Relaxed structures from a DFT study of butanal adsorbed on α-cristobalite SiO2(101) with 2.4 OSiMe3 and 2.4 OH per nm²

They can include metastable forms and reference structures, such as a clean host or a free molecule. Learned potentials proposed many of the starting structures, and made any amorphous part.

A slab (C16H56O65Si36), relaxed in r2SCAN+rVV10 with the first 40 atoms held:
173
Lattice="12.8567 0 0 -2.0524 12.6918 0 0 0 33" pbc="T T F"
H 7.08 2.814 5
H 3.353 5.987 5
H -0.375 9.16 5
H 8.755 12.333 5
H 1.73 0.184 5.474
H 10.859 3.357 5.474
H 7.132 6.53 5.474
H 3.405 9.703 5.474
O 5.86 1.102 6.332
O 2.133 4.275 6.332
O 11.262 7.448 6.332
O 7.535 10.621 6.332
Si 6.589 2.542 6.355
Si 2.862 5.715 6.355
Si -0.866 8.888 6.355
Si 8.264 12.061 6.355
Si 2.254 0.294 6.843
O 9.267 0.518 6.773
Si 11.383 3.467 6.843
O 5.539 3.691 6.773
Si 7.656 6.64 6.843
O 1.812 6.864 6.773
Si 3.929 9.813 6.843
O 10.941 10.037 6.773
O 0 2.816 6.898
O 9.129 5.989 6.898
O 5.402 9.162 6.898
O 1.675 12.335 6.898
Si 5.232 0.017 7.345
O 2.383 1.84 7.29
Si 1.505 3.19 7.345
O 11.512 5.013 7.29
Si 10.634 6.363 7.345
O 7.785 8.186 7.29
Si 6.907 9.536 7.345
O 4.058 11.358 7.29
O 7.806 2.577 7.414
O 4.078 5.75 7.414
O 0.351 8.923 7.414
O 9.48 12.096 7.414
Si 9.104 1.723 7.835
Si 5.376 4.89 7.85
Si 1.649 8.069 7.835
O 10.411 2.672 7.866
O 6.681 5.844 7.866
O 2.957 9.015 7.866
Si 10.778 11.236 7.852
O -0.773 12.19 7.865
O 5.299 0.639 8.832
O 10.679 6.989 8.835
O 1.517 3.806 8.85
O 6.913 10.145 8.852
O 8.891 1.127 9.312
O 5.179 4.29 9.336
O 1.425 7.471 9.311
O 10.586 10.642 9.342
O 9.626 5.045 10.227
O 2.167 11.373 10.195
Si 4.864 0.161 10.309
O 0.514 1.861 10.275
Si 10.272 6.526 10.327
O 5.928 8.192 10.292
Si 1.137 3.35 10.355
Si 6.531 9.691 10.358
O 3.658 6.926 10.617
O 11.111 0.586 10.656
O 7.377 3.758 10.723
Si 2.157 7.497 10.745
O -0.082 10.1 10.739
Si 9.606 1.152 10.755
Si 5.859 4.296 10.805
Si -1.594 10.661 10.813
O 3.742 1.173 10.87
O 9.169 7.538 10.93
O 0.032 4.33 11.023
O 5.416 10.667 11.013
O 6.135 0.201 11.299
Si 12.574 0.874 11.282
O 2.436 3.4 11.31
Si 8.87 4.058 11.268
O 11.565 6.563 11.288
Si 5.108 7.201 11.276
O 7.829 9.758 11.311
Si 1.421 10.399 11.258
O 9.668 2.655 11.361
O 5.895 5.798 11.417
O 2.221 8.998 11.351
O -1.537 12.168 11.407
O 8.753 0.194 11.718
O 1.319 6.546 11.73
Si 3.645 2.466 11.839
O 5.011 3.328 11.776
O 10.398 9.725 11.8
Si -0.053 5.707 11.875
Si 9.04 8.85 11.874
Si 5.331 12.041 11.873
O 1.466 11.038 12.747
O 12.5 1.496 12.781
O 8.89 4.686 12.763
O 4.995 7.806 12.777
H 12.115 2.373 12.88
H 8.49 5.551 12.898
H 4.633 8.692 12.881
H 1.089 11.913 12.884
O 3.369 1.934 13.32
H 7.818 2.111 13.341
H 0.091 8.515 13.322
O -0.247 5.424 13.449
O 8.755 8.37 13.371
O 5.15 11.749 13.445
H 11.302 8.225 13.878
H 6.197 1.956 14.041
H 10.051 0.023 14.135
C 7.262 1.814 14.232
H 3.938 4.606 14.188
H 2.455 6.777 14.249
C -0.507 8.185 14.175
H 5.656 4.259 14.418
H 6.403 9.87 14.435
H 1.349 3.722 14.564
Si 7.64 0.06 14.72
Si 0.032 6.488 14.714
H 7.27 6.017 14.838
H -0.164 12.355 14.828
Si 2.966 1.87 14.916
C 4.757 4.638 14.909
Si 8.251 8.28 14.946
H 0.549 2.223 15.013
H 7.551 2.503 15.029
H 5.787 8.34 15.046
H -0.352 8.918 14.97
C 7.416 12.582 15.05
H 9.009 5.904 15.115
C 1.845 6.568 15.13
H 1.565 12.17 15.147
C 1.421 2.849 15.214
H 4.911 5.686 15.175
C 6.582 9.077 15.162
C 2.74 0.089 15.366
C 8.112 6.472 15.366
H 7.679 11.616 15.483
H 2.21 5.65 15.589
H 9.793 10.102 15.626
H 9.785 0.665 15.754
O 4.219 2.44 15.802
H 2.009 7.381 15.844
H 10.866 5.856 16.021
C 9.511 9.125 16.027
C 4.446 3.813 16.145
H 10.421 8.534 16.133
H 3.567 12.616 16.136
C -0.912 5.841 16.178
H 6.497 9.516 16.16
C 4.589 12.24 16.202
H 1.362 3.186 16.252
H 4.555 11.154 16.31
H 2.528 -0.001 16.434
H -0.621 4.809 16.387
H 7.926 6.342 16.436
H 3.531 4.199 16.621
H 6.489 3.511 16.69
H 9.097 9.282 17.027
H -0.695 6.436 17.069
H 5.029 12.656 17.113
C 5.568 3.862 17.168
H 5.734 4.911 17.438
H 5.106 2.005 18.127
C 5.294 3.041 18.42
H 4.374 3.401 18.894
H 7.367 2.72 18.964
C 6.446 3.101 19.413
H 6.639 4.128 19.734
H 6.241 2.507 20.305

A slab (C16H56O65Si36), relaxed in r2SCAN+rVV10 with the first 40 atoms held:
173
Lattice="12.8567 0 0 -2.0524 12.6918 0 0 0 33" pbc="T T F"
H 7.08 2.814 5
H 3.353 5.987 5
H -0.375 9.16 5
H 8.755 12.333 5
H 1.73 0.184 5.474
H 10.859 3.357 5.474
H 7.132 6.53 5.474
H 3.405 9.703 5.474
O 5.86 1.102 6.332
O 2.133 4.275 6.332
O 11.262 7.448 6.332
O 7.535 10.621 6.332
Si 6.589 2.542 6.355
Si 2.862 5.715 6.355
Si -0.866 8.888 6.355
Si 8.264 12.061 6.355
Si 2.254 0.294 6.843
O 9.267 0.518 6.773
Si 11.383 3.467 6.843
O 5.539 3.691 6.773
Si 7.656 6.64 6.843
O 1.812 6.864 6.773
Si 3.929 9.813 6.843
O 10.941 10.037 6.773
O 0 2.816 6.898
O 9.129 5.989 6.898
O 5.402 9.162 6.898
O 1.675 12.335 6.898
Si 5.232 0.017 7.345
O 2.383 1.84 7.29
Si 1.505 3.19 7.345
O 11.512 5.013 7.29
Si 10.634 6.363 7.345
O 7.785 8.186 7.29
Si 6.907 9.536 7.345
O 4.058 11.358 7.29
O 7.806 2.577 7.414
O 4.078 5.75 7.414
O 0.351 8.923 7.414
O 9.48 12.096 7.414
Si 9.102 1.722 7.838
Si 1.648 8.071 7.834
O 10.41 2.67 7.867
Si 5.378 4.89 7.855
O 6.681 5.846 7.865
O 2.958 9.014 7.866
Si 10.778 11.236 7.852
O -0.773 12.19 7.865
O 5.3 0.638 8.832
O 1.518 3.818 8.842
O 10.67 6.958 8.842
O 6.951 10.147 8.847
O 8.861 1.137 9.316
O 1.4 7.506 9.319
O 10.583 10.65 9.345
O 5.202 4.301 9.351
O 2.062 11.445 10.212
Si 4.796 0.217 10.302
O 0.358 1.959 10.256
Si 1.046 3.418 10.335
Si 10.21 6.608 10.348
O 5.862 8.261 10.291
Si 6.487 9.749 10.342
O 9.509 5.154 10.384
O 3.606 6.978 10.638
O 11.025 0.569 10.703
Si 9.542 1.199 10.774
O 3.684 1.277 10.79
Si 2.114 7.568 10.76
O 9.14 7.717 10.818
O -0.141 10.127 10.829
Si -1.635 10.734 10.832
O 7.319 3.789 10.893
Si 5.808 4.351 10.853
O -0.036 4.468 10.921
O 5.365 10.79 10.866
Si 12.493 0.93 11.278
O 9.661 2.711 11.337
O 2.307 3.437 11.342
O 11.492 6.677 11.327
Si 5.057 7.268 11.286
Si 1.368 10.465 11.303
O 6.023 0.247 11.35
Si 8.824 4.098 11.406
O 5.842 5.868 11.422
O 2.191 9.073 11.36
O 7.715 9.826 11.388
O -1.547 12.264 11.354
O 8.633 0.315 11.763
Si 3.549 2.517 11.816
O 4.888 3.424 11.804
Si -0.113 5.795 11.846
O 1.258 6.644 11.753
O 10.3 9.878 11.841
Si 5.256 12.084 11.835
Si 8.985 8.941 11.858
O 12.425 1.534 12.781
O 4.938 7.89 12.78
O 1.441 11.118 12.788
H 11.982 2.378 12.911
O 8.915 4.567 12.949
H 4.571 8.775 12.875
H 1.129 12.022 12.91
O 3.278 1.898 13.279
H 8.507 5.352 13.335
O 8.772 8.341 13.329
O -0.289 5.433 13.404
H 0.151 8.524 13.369
O 5.101 11.617 13.366
H 7.507 2.083 13.804
H 11.31 8.295 13.781
H 5.821 1.578 13.953
H 3.764 4.784 14.227
C -0.53 8.2 14.16
H 6.48 9.857 14.323
H 9.761 0.246 14.372
C 6.796 1.55 14.442
H 0.826 3.565 14.39
H 2.36 6.762 14.502
Si -0.097 6.472 14.7
Si 3.03 2.495 14.817
H 5.121 3.807 14.777
Si 5.315 12.5 14.768
Si 8.271 8.259 14.885
H 0.643 1.931 15.032
C 4.067 4.03 14.957
H 5.817 8.364 14.971
H -0.407 8.906 14.986
C 1.232 2.846 15.103
C 6.627 9.083 15.077
O 8.155 6.637 15.178
C 7.122 12.585 15.224
C 1.661 6.511 15.303
H 6.724 2.108 15.379
H 10.613 5.754 15.58
H 9.832 10.02 15.599
H 7.542 11.636 15.555
H 8.905 4.182 15.75
H 1.976 5.569 15.75
H 3.259 11.531 15.714
H 3.077 0.225 15.786
H 7.151 4.322 15.834
H 3.977 4.479 15.946
H 9.31 0.618 16.033
H 4.628 1.027 16.039
C 3.551 1.181 16.023
C 11.622 5.787 15.992
H 5.523 6.392 16.007
C 9.532 9.048 16
H 1.103 3.257 16.109
H 1.747 7.29 16.067
H 10.431 8.441 16.102
H 6.552 9.55 16.06
C 4.29 11.636 16.058
H 4.675 10.634 16.249
C 8.08 4.571 16.347
H 11.908 4.765 16.25
C 8.192 6.072 16.505
H 9.165 6.317 16.944
H 11.61 6.381 16.909
H 3.236 1.457 17.033
H 9.121 9.217 16.998
H 4.278 12.181 17.005
C 5.69 6.28 17.082
H 8.085 4.08 17.323
H 5.543 5.219 17.301
C 7.122 6.66 17.424
H 7.223 7.751 17.434
H 3.651 6.778 17.636
H 4.743 8.162 17.598
C 4.67 7.102 17.856
H 7.353 6.335 18.446
H 4.827 7.012 18.934

The free adsorbate (C4H8O), relaxed in r2SCAN+rVV10:
13
C4H8O
C -1.161 0.879 1.043
C -0.419 0.469 -0.221
C 0.572 -0.67 0.034
C 1.372 -0.99 -1.193
O 1.451 -2.077 -1.705
H -1.87 1.683 0.842
H -0.465 1.229 1.808
H -1.718 0.039 1.461
H -1.134 0.155 -0.987
H 0.118 1.329 -0.633
H 0.068 -1.574 0.379
H 1.279 -0.353 0.812
H 1.907 -0.118 -1.637
